Relaxed structures from a DFT study of cyclo[C(CCH)CHCHCHCH] adsorbed on Al/Co-terminated CoAl(110)

They can include metastable forms and reference structures, such as a clean host or a free molecule. Learned potentials proposed many of the starting structures, and made any amorphous part.

A slab (Al32C7Co32H5), relaxed in rev-vdW-DF2 with the first 32 atoms held:
76
Lattice="9.8332 0 0 -3.2777 9.2708 0 0 0 22.5" pbc="T T F"
Al 0 0 6
Co 2.458 0 6
Al 4.917 0 6
Co 7.375 0 6
Co -0.819 2.318 6
Al 1.639 2.318 6
Co 4.097 2.318 6
Al 6.555 2.318 6
Al -1.639 4.635 6
Co 0.819 4.635 6
Al 3.278 4.635 6
Co 5.736 4.635 6
Co -2.458 6.953 6
Al 0 6.953 6
Co 2.458 6.953 6
Al 4.917 6.953 6
Co 0.819 1.159 8.007
Al 3.278 1.159 8.007
Co 5.736 1.159 8.007
Al 8.194 1.159 8.007
Al 0 3.477 8.007
Co 2.458 3.477 8.007
Al 4.917 3.477 8.007
Co 7.375 3.477 8.007
Co -0.819 5.794 8.007
Al 1.639 5.794 8.007
Co 4.097 5.794 8.007
Al 6.555 5.794 8.007
Al -1.639 8.112 8.007
Co 0.819 8.112 8.007
Al 3.278 8.112 8.007
Co 5.736 8.112 8.007
Co 2.463 0.01 10.015
Al 4.921 0.011 10.037
Co -0.802 2.326 9.992
Al 1.647 2.312 10.033
Co 4.101 2.316 10.01
Al 6.542 2.327 9.998
Co 0.816 4.635 9.984
Al 3.267 4.643 10.005
Co 5.739 4.632 10.011
Al 8.186 4.628 10.037
Al 0.008 6.947 10.01
Al 4.924 6.947 10.033
Co 7.367 6.946 10.015
Co 2.457 6.957 9.984
Al -3.241 9.245 10.037
Co 4.096 9.251 9.992
Al 8.283 1.096 11.839
Co 2.449 3.496 11.932
Co -0.803 5.794 11.947
Co 4.075 5.796 11.932
Co 0.825 8.097 11.947
Co 0.855 1.131 12.102
Al 3.315 1.168 12.104
Co 5.814 1.247 12.052
Co 7.317 3.373 12.054
Al -0.004 3.489 12.051
Al 4.834 3.535 12.106
Al 6.559 5.756 12.104
Al -1.592 8.079 12.081
Al 3.264 8.111 12.051
Co 5.773 8.088 12.101
Al 1.64 5.793 12.151
C 7.235 1.84 13.432
C 6.115 2.626 13.531
C 8.312 1.076 14.03
C -0.114 1.527 14.004
C 5.074 8.871 14.005
C 0.749 0.377 14.076
C 6.445 8.437 14.077
H 0.171 2.496 14.422
H 4.253 8.281 14.422
H 5.667 2.94 14.483
H 1.696 0.387 14.618
H 6.747 7.539 14.618

A slab (Al32C7Co32H5), relaxed in rev-vdW-DF2 with the first 32 atoms held:
76
Lattice="9.8332 0 0 -3.2777 9.2708 0 0 0 22.5" pbc="T T F"
Al 0 0 6
Co 2.458 0 6
Al 4.917 0 6
Co 7.375 0 6
Co -0.819 2.318 6
Al 1.639 2.318 6
Co 4.097 2.318 6
Al 6.555 2.318 6
Al -1.639 4.635 6
Co 0.819 4.635 6
Al 3.278 4.635 6
Co 5.736 4.635 6
Co -2.458 6.953 6
Al 0 6.953 6
Co 2.458 6.953 6
Al 4.917 6.953 6
Co 0.819 1.159 8.007
Al 3.278 1.159 8.007
Co 5.736 1.159 8.007
Al 8.194 1.159 8.007
Al 0 3.477 8.007
Co 2.458 3.477 8.007
Al 4.917 3.477 8.007
Co 7.375 3.477 8.007
Co -0.819 5.794 8.007
Al 1.639 5.794 8.007
Co 4.097 5.794 8.007
Al 6.555 5.794 8.007
Al -1.639 8.112 8.007
Co 0.819 8.112 8.007
Al 3.278 8.112 8.007
Co 5.736 8.112 8.007
Co 2.474 0.013 9.998
Al 9.824 0.014 9.996
Al 1.627 2.314 10.036
Co 4.091 2.308 9.993
Al 6.542 2.326 10.009
Co 9.011 2.32 10.009
Al -1.633 4.641 10.036
Co 0.808 4.626 10.009
Al 3.286 4.621 10.012
Co 5.735 4.64 9.987
Al 0.03 6.934 10.008
Co 7.365 6.947 9.992
Co 2.465 6.956 10.004
Al 4.921 6.957 10.035
Al 1.647 9.258 10.039
Co 4.112 9.261 10.025
Co 5.721 1.166 11.94
Co 7.36 3.495 11.937
Co 4.111 5.774 11.944
Al -1.558 8.083 11.86
Co 0.757 1.07 12.048
Co 2.467 3.447 11.955
Co -0.76 5.829 12.05
Al 3.286 1.157 12.096
Al 8.106 1.231 12.09
Al -0.006 3.46 12.141
Al 4.918 3.472 12.146
Al 1.713 5.724 12.054
Al 6.55 5.788 12.074
Co 0.858 8.027 12.089
Al 3.31 8.104 12.104
Co 5.83 8.19 12.069
C 9.385 0.36 13.521
C -2.745 8.66 13.479
C -0.598 7.275 13.686
H -0.847 6.144 13.803
C 0.711 7.706 14.191
C -1.575 8.279 14.21
H 8.898 0.715 14.441
H 1.475 6.983 14.489
C 0.5 8.889 14.995
C -0.84 9.211 15.012
H 4.571 0.149 15.52
H 1.992 0.832 15.451
